Relaxed structures from a DFT study of the aqueous equilibrium [Ca(H2O)8]²⁺ + C5H7O2⁻ ⇌ [Ca(C5H7O2)(H2O)5]⁺ + 3 H2O; ligand, in any protonation state: acetylacetonate

They can include metastable forms and fragments. Learned potentials proposed many of the starting structures.

A dissolved species (5 C, 1 Ca, 17 H and 7 O atoms, charge +1, singlet), relaxed in B3LYP-D4 in a continuum of water:
30
pbc="F F F"
Ca 0.265 0.235 1.227
C 0.497 -2.787 -2.334
C 0.095 -1.519 -1.615
O 0.395 -1.446 -0.38
C -0.578 -0.513 -2.342
C -1.04 0.714 -1.816
C -1.773 1.666 -2.735
O -0.889 1.09 -0.609
H 1.589 -2.92 -2.252
H 0.03 -3.652 -1.834
H 0.213 -2.786 -3.395
H -0.773 -0.707 -3.396
H -1.865 1.285 -3.76
H -1.243 2.633 -2.753
H -2.78 1.859 -2.328
O -0.704 2.372 1.94
O 1.473 1.019 3.226
O 2.273 1.058 0.176
O -1.763 -0.623 2.229
O 1.173 -1.734 2.368
H -1.422 2.733 1.398
H 1.718 -1.745 3.169
H 2.896 1.699 0.551
H 2.279 0.594 3.557
H -1.951 -1.573 2.288
H 2.361 1.143 -0.786
H 1.582 1.961 3.425
H -2.626 -0.201 2.095
H 1.483 -2.481 1.833
H -0.914 2.625 2.852

A dissolved species (5 C, 1 Ca, 19 H and 8 O atoms, charge +1, singlet), relaxed in B3LYP-D4 in a continuum of water:
33
pbc="F F F"
Ca 1.104 0.144 -0.418
C -1.493 -1.616 3.079
C -1.228 -0.988 1.727
O -0.02 -0.963 1.338
C -2.329 -0.479 0.995
C -2.278 0.084 -0.298
C -3.568 0.53 -0.948
O -1.212 0.246 -0.977
H -2.555 -1.607 3.355
H -1.129 -2.657 3.071
H -0.913 -1.078 3.847
H -3.312 -0.565 1.458
H -3.7 -0.01 -1.9
H -4.448 0.361 -0.313
H -3.498 1.603 -1.193
O 0.565 1.677 -2.333
O 0.333 1.97 1.073
O 0.698 -2.067 -1.46
O 2.928 1.916 -0.383
O 2.817 -0.682 1.125
O 2.957 -0.434 -2.01
H 0.864 1.51 -3.239
H -0.371 1.394 -2.305
H -0.591 1.893 1.359
H 0.447 2.903 0.835
H 1.42 -2.676 -1.678
H 0.007 -2.623 -1.069
H 2.714 2.75 -0.828
H 3.291 2.183 0.476
H 3.691 -1.007 0.86
H 2.485 -1.327 1.769
H 2.78 -0.72 -2.919
H 3.541 0.336 -2.095

A dissolved species (5 C, 1 Ca, 15 H and 6 O atoms, charge +1, singlet), relaxed in B3LYP-D4 in a continuum of water:
27
pbc="F F F"
Ca 0.47 -1.047 -0.809
C -1.444 0.241 3.208
C -0.851 0.412 1.829
O -0.474 -0.653 1.236
C -0.752 1.714 1.29
C -0.229 2.057 0.024
C -0.205 3.512 -0.382
O 0.235 1.222 -0.822
H -0.704 -0.253 3.861
H -1.75 1.192 3.663
H -2.317 -0.431 3.147
H -1.115 2.532 1.912
H -0.622 4.176 0.386
H 0.834 3.811 -0.597
H -0.775 3.636 -1.318
O 2.71 -0.845 0.008
O 0.36 -3.389 -0.36
O -1.572 -1.253 -2.025
O 1.583 -1.419 -2.893
H 3.378 -1.549 0.01
H 2.944 -0.266 0.75
H -0.024 -3.808 0.426
H 0.667 -4.116 -0.923
H -1.953 -2.055 -2.416
H -2.093 -0.516 -2.38
H 2.531 -1.327 -3.072
H 1.168 -1.577 -3.755

A dissolved species (5 C, 1 Ca, 17 H and 7 O atoms, charge +1, singlet), relaxed in B3LYP-D4 in a continuum of water:
30
pbc="F F F"
Ca -0.931 0.882 -0.076
C 0.055 -3.684 -0.269
C 0.356 -2.205 -0.168
O -0.638 -1.414 -0.255
C 1.697 -1.798 0.014
C 2.146 -0.465 0.125
C 3.624 -0.207 0.306
O 1.389 0.559 0.083
H 0.955 -4.309 -0.202
H -0.458 -3.886 -1.223
H -0.642 -3.966 0.538
H 2.451 -2.583 0.069
H 4.22 -1.129 0.328
H 3.983 0.438 -0.513
H 3.782 0.349 1.246
O 0.291 2.991 0.422
O -0.539 1.438 -2.385
O -3.05 0.05 -0.945
O -1.218 0.408 2.265
O -2.628 2.58 0.368
H -2.465 3.428 0.81
H -3.775 0.571 -1.322
H 0.158 3.533 1.215
H -1.536 1.024 2.942
H -1.229 1.605 -3.045
H -0.71 -0.265 2.745
H 1.16 2.562 0.536
H 0.25 1.896 -2.712
H -3.58 2.42 0.46
H -3.117 -0.825 -1.356

A dissolved species with 12 outer waters (5 C, 1 Ca, 41 H and 19 O atoms, charge +1, singlet), relaxed in B3LYP-D4 in a continuum of water:
66
pbc="F F F"
Ca -0.451 -0.061 -0.401
C 0.25 -2.617 -4.268
C -0.365 -1.524 -3.427
O -0.312 -1.675 -2.159
C -0.963 -0.427 -4.079
C -1.652 0.632 -3.452
C -2.35 1.656 -4.315
O -1.745 0.785 -2.188
H 1.304 -2.752 -3.973
H -0.265 -3.57 -4.063
H 0.197 -2.404 -5.343
H -0.946 -0.431 -5.168
H -2.171 1.499 -5.386
H -2.015 2.666 -4.03
H -3.435 1.61 -4.122
O -1.172 2.214 0.429
O 0.851 0.625 1.587
O 1.583 0.568 -1.541
O -2.527 -0.874 0.49
O 0.414 -2.082 0.815
H -1.908 2.567 -0.119
H 1.262 -1.935 1.294
H 2.176 1.239 -1.136
H 1.614 0.044 1.802
H -2.428 -1.43 1.292
H 2.148 -0.24 -1.59
H 1.169 1.551 1.603
H -3.244 -0.23 0.696
H 0.556 -2.868 0.233
H -1.559 2.159 1.336
O 1.849 -0.892 4.835
H 0.961 -0.54 4.597
H 2.266 -0.188 5.355
O 3.245 -1.63 -1.319
H 2.7 -2.294 -0.869
H 3.756 -1.188 -0.602
O 1.2 3.363 1.123
H 1.102 4.043 1.806
H 0.291 3.159 0.792
O -2.397 1.931 2.901
H -2.46 2.682 3.51
H -1.843 1.248 3.359
O 3.316 2.287 -0.206
H 3.832 2.94 -0.702
H 2.641 2.798 0.302
O -0.636 0.032 3.8
H -1.029 -0.835 3.549
H -0.109 0.282 3.001
O -3.456 2.602 -1.116
H -2.935 1.919 -1.61
H -3.915 2.102 -0.41
O -1.561 -2.32 2.657
H -1.737 -3.203 3.013
H -0.79 -2.41 2.04
O 0.546 -3.976 -1.114
H 1.416 -4.214 -1.468
H 0.258 -3.173 -1.632
O 2.654 -1.366 2.229
H 3.452 -0.922 1.865
H 2.582 -1.179 3.193
O 4.481 -0.069 0.651
H 4.139 0.824 0.405
H 5.442 0.024 0.731
O -4.322 1.112 1.131
H -5.192 0.912 1.507
H -3.767 1.443 1.876

A dissolved species with 12 outer waters (5 C, 1 Ca, 43 H and 20 O atoms, charge +1, singlet), relaxed in B3LYP-D4 in a continuum of water:
69
pbc="F F F"
Ca 0.083 -0.545 -0.099
C -2.637 -1.623 3.599
C -2.324 -1.336 2.149
O -1.111 -1.482 1.785
C -3.376 -0.947 1.292
C -3.29 -0.802 -0.112
C -4.559 -0.559 -0.895
O -2.208 -0.88 -0.778
H -3.684 -1.416 3.856
H -2.419 -2.683 3.811
H -1.973 -1.022 4.241
H -4.366 -0.851 1.737
H -4.732 -1.41 -1.574
H -5.438 -0.432 -0.25
H -4.432 0.336 -1.526
O -0.44 0.856 -2.039
O -1.048 1.368 1.083
O -0.05 -2.976 -0.681
O 1.707 1.466 -0.006
O 1.913 -1.199 1.472
O 1.927 -1.115 -1.8
H 0.046 1.443 -2.661
H -1.361 0.844 -2.332
H -2.009 1.276 1.18
H -0.888 2.224 0.617
H 0.118 -3.096 -1.638
H 0.579 -3.579 -0.222
H 1.172 2.297 -0.031
H 2.172 1.487 0.863
H 2.643 -1.639 0.979
H 1.603 -1.877 2.115
H 1.494 -1.581 -2.55
H 2.393 -0.334 -2.168
O -2.216 -1.645 -3.365
H -2.401 -0.871 -3.918
H -2.265 -1.312 -2.428
O 3.092 1.356 -2.283
H 2.715 1.486 -1.37
H 4.033 1.582 -2.232
O 0.174 4.851 -2.405
H -0.678 5.086 -2.804
H 0.492 4.072 -2.922
O 0.314 -2.603 -3.446
H 0.439 -3.232 -4.171
H -0.61 -2.248 -3.534
O 1.072 2.546 -3.615
H 1.926 2.193 -3.258
H 1.108 2.425 -4.576
O 2.727 1.186 2.571
H 2.504 0.257 2.327
H 1.901 1.529 2.98
O 3.557 -2.593 -0.232
H 3.067 -2.099 -0.94
H 4.501 -2.471 -0.409
O 0.485 4.789 2.468
H 1.397 5.084 2.613
H 0.431 3.902 2.897
O 0.614 -3.114 2.957
H -0.138 -2.535 2.647
H 0.592 -3.107 3.924
O 1.76 -4.515 0.785
H 1.45 -4.129 1.631
H 2.511 -3.95 0.508
O 0.242 2.176 3.367
H -0.221 1.948 4.187
H -0.304 1.804 2.631
O 0.004 3.603 0.022
H 0.204 4.194 0.784
H 0.014 4.139 -0.808
